Relaxed structures from a DFT study of RuO3(OH) adsorbed on Ru(0001)

They can include metastable forms and reference structures, such as a clean host or a free molecule. Learned potentials proposed many of the starting structures, and made any amorphous part.

A slab (HO4Ru65), relaxed in rev-vdW-DF2 with the first 32 atoms held:
70
Lattice="10.8425 0 0 -5.4212 9.3898 0 0 0 22.5" pbc="T T F"
Ru 0 1.565 6
Ru 2.711 1.565 6
Ru 5.421 1.565 6
Ru 8.132 1.565 6
Ru -1.355 3.912 6
Ru 1.355 3.912 6
Ru 4.066 3.912 6
Ru 6.777 3.912 6
Ru -2.711 6.26 6
Ru 0 6.26 6
Ru 2.711 6.26 6
Ru 5.421 6.26 6
Ru -4.066 8.607 6
Ru -1.355 8.607 6
Ru 1.355 8.607 6
Ru 4.066 8.607 6
Ru 1.355 0.783 8.138
Ru 4.066 0.783 8.138
Ru 6.777 0.783 8.138
Ru 9.487 0.783 8.138
Ru 0 3.13 8.138
Ru 2.711 3.13 8.138
Ru 5.421 3.13 8.138
Ru 8.132 3.13 8.138
Ru -1.355 5.477 8.138
Ru 1.355 5.477 8.138
Ru 4.066 5.477 8.138
Ru 6.777 5.477 8.138
Ru -2.711 7.825 8.138
Ru 0 7.825 8.138
Ru 2.711 7.825 8.138
Ru 5.421 7.825 8.138
Ru 8.144 1.551 10.243
Ru 6.773 3.924 10.243
Ru -0.003 1.568 10.274
Ru 2.712 1.567 10.258
Ru 5.429 1.569 10.272
Ru -1.354 3.902 10.277
Ru 1.355 3.909 10.278
Ru 4.073 3.909 10.279
Ru -2.706 6.253 10.294
Ru 0.005 6.255 10.274
Ru 2.724 6.265 10.274
Ru 5.435 6.266 10.266
Ru -4.061 8.605 10.277
Ru -1.349 8.601 10.257
Ru 1.358 8.605 10.273
Ru 4.08 8.606 10.267
Ru 1.374 0.77 12.323
Ru 4.056 0.774 12.315
Ru 6.751 0.752 12.317
Ru 2.741 3.143 12.32
Ru 5.403 3.114 12.331
Ru 1.437 5.515 12.329
Ru 4.067 5.487 12.32
Ru 0.014 7.843 12.317
Ru 2.719 7.831 12.318
Ru 5.435 7.835 12.328
Ru -2.72 7.864 12.321
Ru 9.49 0.833 12.396
Ru 7.978 3.048 12.403
Ru 0.139 3.113 12.431
Ru 6.809 5.475 12.405
Ru -1.318 5.612 12.409
O 8.796 1.934 13.986
O 7.317 4.278 13.965
O 0.37 3.491 14.308
Ru -1.507 3.819 14.269
O -1.136 5.821 14.498
H -1.925 6.296 14.833

A slab (HO4Ru65), relaxed in rev-vdW-DF2 with the first 32 atoms held:
70
Lattice="10.8425 0 0 -5.4212 9.3898 0 0 0 22.5" pbc="T T F"
Ru 0 1.565 6
Ru 2.711 1.565 6
Ru 5.421 1.565 6
Ru 8.132 1.565 6
Ru -1.355 3.912 6
Ru 1.355 3.912 6
Ru 4.066 3.912 6
Ru 6.777 3.912 6
Ru -2.711 6.26 6
Ru 0 6.26 6
Ru 2.711 6.26 6
Ru 5.421 6.26 6
Ru -4.066 8.607 6
Ru -1.355 8.607 6
Ru 1.355 8.607 6
Ru 4.066 8.607 6
Ru 1.355 0.783 8.138
Ru 4.066 0.783 8.138
Ru 6.777 0.783 8.138
Ru 9.487 0.783 8.138
Ru 0 3.13 8.138
Ru 2.711 3.13 8.138
Ru 5.421 3.13 8.138
Ru 8.132 3.13 8.138
Ru -1.355 5.477 8.138
Ru 1.355 5.477 8.138
Ru 4.066 5.477 8.138
Ru 6.777 5.477 8.138
Ru -2.711 7.825 8.138
Ru 0 7.825 8.138
Ru 2.711 7.825 8.138
Ru 5.421 7.825 8.138
Ru 0.005 1.565 10.276
Ru 2.721 1.559 10.281
Ru 5.443 1.56 10.275
Ru 8.132 1.56 10.259
Ru -1.349 3.906 10.283
Ru 1.363 3.91 10.269
Ru 4.066 3.906 10.277
Ru 6.781 3.914 10.258
Ru -2.704 6.261 10.257
Ru 0.007 6.261 10.278
Ru 2.712 6.251 10.274
Ru 5.435 6.261 10.279
Ru -4.057 8.605 10.261
Ru -1.342 8.61 10.262
Ru 1.364 8.621 10.276
Ru 4.073 8.598 10.255
Ru 1.405 0.767 12.322
Ru 4.071 0.772 12.327
Ru 2.72 3.124 12.321
Ru 5.372 3.156 12.325
Ru -1.344 5.534 12.317
Ru 1.36 5.486 12.322
Ru 4.074 5.479 12.318
Ru 6.757 5.495 12.32
Ru -2.688 7.836 12.325
Ru -0.009 7.822 12.33
Ru 2.709 7.757 12.323
Ru 5.413 7.789 12.32
Ru 9.617 0.677 12.361
Ru 0.003 3.134 12.394
Ru 8.108 3.293 12.385
Ru 6.733 0.753 12.455
O 9.776 0.341 14.268
Ru 8.518 1.759 14.331
O 7.918 3.558 14.314
O 6.921 0.833 14.391
O -0.381 2.85 14.419
H -0.559 3.723 14.822

A slab (HO4Ru65), relaxed in rev-vdW-DF2 with the first 32 atoms held:
70
Lattice="10.8425 0 0 -5.4212 9.3898 0 0 0 22.5" pbc="T T F"
Ru 0 1.565 6
Ru 2.711 1.565 6
Ru 5.421 1.565 6
Ru 8.132 1.565 6
Ru -1.355 3.912 6
Ru 1.355 3.912 6
Ru 4.066 3.912 6
Ru 6.777 3.912 6
Ru -2.711 6.26 6
Ru 0 6.26 6
Ru 2.711 6.26 6
Ru 5.421 6.26 6
Ru -4.066 8.607 6
Ru -1.355 8.607 6
Ru 1.355 8.607 6
Ru 4.066 8.607 6
Ru 1.355 0.783 8.138
Ru 4.066 0.783 8.138
Ru 6.777 0.783 8.138
Ru 9.487 0.783 8.138
Ru 0 3.13 8.138
Ru 2.711 3.13 8.138
Ru 5.421 3.13 8.138
Ru 8.132 3.13 8.138
Ru -1.355 5.477 8.138
Ru 1.355 5.477 8.138
Ru 4.066 5.477 8.138
Ru 6.777 5.477 8.138
Ru -2.711 7.825 8.138
Ru 0 7.825 8.138
Ru 2.711 7.825 8.138
Ru 5.421 7.825 8.138
Ru 6.779 3.921 10.249
Ru 0 1.547 10.282
Ru 2.712 1.561 10.254
Ru 5.438 1.565 10.266
Ru 8.146 1.56 10.254
Ru -1.361 3.904 10.272
Ru 1.369 3.925 10.28
Ru 4.075 3.913 10.274
Ru -2.719 6.253 10.256
Ru 0.008 6.259 10.256
Ru 2.721 6.258 10.277
Ru 5.431 6.259 10.27
Ru -4.057 8.6 10.274
Ru -1.346 8.598 10.263
Ru 1.367 8.601 10.281
Ru 4.077 8.601 10.271
Ru 1.378 0.728 12.322
Ru 4.06 0.781 12.307
Ru 6.755 0.772 12.32
Ru 2.767 3.147 12.306
Ru 5.397 3.105 12.32
Ru 4.052 5.475 12.325
Ru -2.697 7.83 12.323
Ru 2.732 7.827 12.331
Ru 5.438 7.829 12.329
Ru 0.007 7.858 12.319
Ru 9.467 0.813 12.408
Ru 0.179 3.04 12.369
Ru 1.354 5.49 12.42
Ru 6.847 5.456 12.398
Ru -1.313 5.597 12.379
Ru 8.017 3.061 12.452
O 8.774 1.957 13.981
O 7.637 4.408 13.996
O -0.138 5.55 13.998
Ru -1.267 3.865 14.209
O 0.5 2.908 14.468
H 1.218 3.538 14.703

A slab (HO4Ru65), relaxed in rev-vdW-DF2 with the first 32 atoms held:
70
Lattice="10.8425 0 0 -5.4212 9.3898 0 0 0 22.5" pbc="T T F"
Ru 0 1.565 6
Ru 2.711 1.565 6
Ru 5.421 1.565 6
Ru 8.132 1.565 6
Ru -1.355 3.912 6
Ru 1.355 3.912 6
Ru 4.066 3.912 6
Ru 6.777 3.912 6
Ru -2.711 6.26 6
Ru 0 6.26 6
Ru 2.711 6.26 6
Ru 5.421 6.26 6
Ru -4.066 8.607 6
Ru -1.355 8.607 6
Ru 1.355 8.607 6
Ru 4.066 8.607 6
Ru 1.355 0.783 8.138
Ru 4.066 0.783 8.138
Ru 6.777 0.783 8.138
Ru 9.487 0.783 8.138
Ru 0 3.13 8.138
Ru 2.711 3.13 8.138
Ru 5.421 3.13 8.138
Ru 8.132 3.13 8.138
Ru -1.355 5.477 8.138
Ru 1.355 5.477 8.138
Ru 4.066 5.477 8.138
Ru 6.777 5.477 8.138
Ru -2.711 7.825 8.138
Ru 0 7.825 8.138
Ru 2.711 7.825 8.138
Ru 5.421 7.825 8.138
Ru -0.003 1.526 10.252
Ru 2.713 1.564 10.261
Ru 5.435 1.567 10.271
Ru 8.146 1.561 10.264
Ru -1.369 3.92 10.258
Ru 1.387 3.933 10.254
Ru 4.076 3.909 10.272
Ru 6.788 3.912 10.264
Ru 0.007 6.25 10.264
Ru -2.703 6.25 10.265
Ru 2.722 6.262 10.267
Ru 5.429 6.256 10.274
Ru -4.056 8.602 10.273
Ru -1.35 8.595 10.27
Ru 1.368 8.601 10.287
Ru 4.071 8.597 10.265
Ru 1.369 0.776 12.321
Ru 4.055 0.789 12.318
Ru 6.752 0.785 12.325
Ru 0.118 3.062 12.273
Ru 2.728 3.123 12.322
Ru 5.39 3.111 12.332
Ru 4.068 5.474 12.323
Ru -0.014 7.848 12.325
Ru 2.722 7.819 12.332
Ru 5.425 7.827 12.323
Ru -2.705 7.858 12.332
Ru 9.475 0.815 12.414
Ru 1.323 5.475 12.413
Ru 6.77 5.481 12.362
Ru 8.066 3.06 12.477
Ru -1.324 5.574 12.489
O 8.136 4.682 13.848
O 8.837 1.918 14.007
O 0.051 5.478 14.023
Ru -0.967 3.696 14.277
O 0.149 3.091 15.669
H 0.878 3.716 15.858

A slab (HO4Ru65), relaxed in rev-vdW-DF2 with the first 32 atoms held:
70
Lattice="10.8425 0 0 -5.4212 9.3898 0 0 0 22.5" pbc="T T F"
Ru 0 1.565 6
Ru 2.711 1.565 6
Ru 5.421 1.565 6
Ru 8.132 1.565 6
Ru -1.355 3.912 6
Ru 1.355 3.912 6
Ru 4.066 3.912 6
Ru 6.777 3.912 6
Ru -2.711 6.26 6
Ru 0 6.26 6
Ru 2.711 6.26 6
Ru 5.421 6.26 6
Ru -4.066 8.607 6
Ru -1.355 8.607 6
Ru 1.355 8.607 6
Ru 4.066 8.607 6
Ru 1.355 0.783 8.138
Ru 4.066 0.783 8.138
Ru 6.777 0.783 8.138
Ru 9.487 0.783 8.138
Ru 0 3.13 8.138
Ru 2.711 3.13 8.138
Ru 5.421 3.13 8.138
Ru 8.132 3.13 8.138
Ru -1.355 5.477 8.138
Ru 1.355 5.477 8.138
Ru 4.066 5.477 8.138
Ru 6.777 5.477 8.138
Ru -2.711 7.825 8.138
Ru 0 7.825 8.138
Ru 2.711 7.825 8.138
Ru 5.421 7.825 8.138
Ru 1.327 3.923 10.227
Ru 4.088 3.907 10.249
Ru 2.716 1.545 10.252
Ru 0.018 1.559 10.279
Ru 5.416 1.579 10.29
Ru 8.143 1.561 10.273
Ru -1.353 3.912 10.276
Ru 6.767 3.899 10.286
Ru -2.704 6.256 10.28
Ru 0.01 6.259 10.267
Ru 2.723 6.264 10.269
Ru 5.436 6.26 10.263
Ru -4.066 8.62 10.285
Ru -1.346 8.597 10.251
Ru 1.362 8.598 10.267
Ru 4.083 8.599 10.272
Ru 6.84 0.775 12.326
Ru 9.492 0.773 12.324
Ru -0.037 3.128 12.32
Ru 8.154 3.126 12.327
Ru 2.662 3.227 12.31
Ru -1.348 5.483 12.325
Ru 6.803 5.493 12.326
Ru -2.708 7.786 12.322
Ru 0.014 7.785 12.314
Ru 5.409 7.798 12.335
Ru 2.727 7.872 12.332
Ru 4.128 0.666 12.384
Ru 1.368 0.819 12.397
Ru 1.405 5.437 12.374
Ru 4.024 5.516 12.378
Ru 5.497 3.146 12.502
O 2.757 4.65 13.773
O 4.389 0.545 14.295
Ru 3.649 2.261 14.341
O 5.208 3.284 14.404
O 1.77 1.29 14.456
H 1.823 0.457 14.966
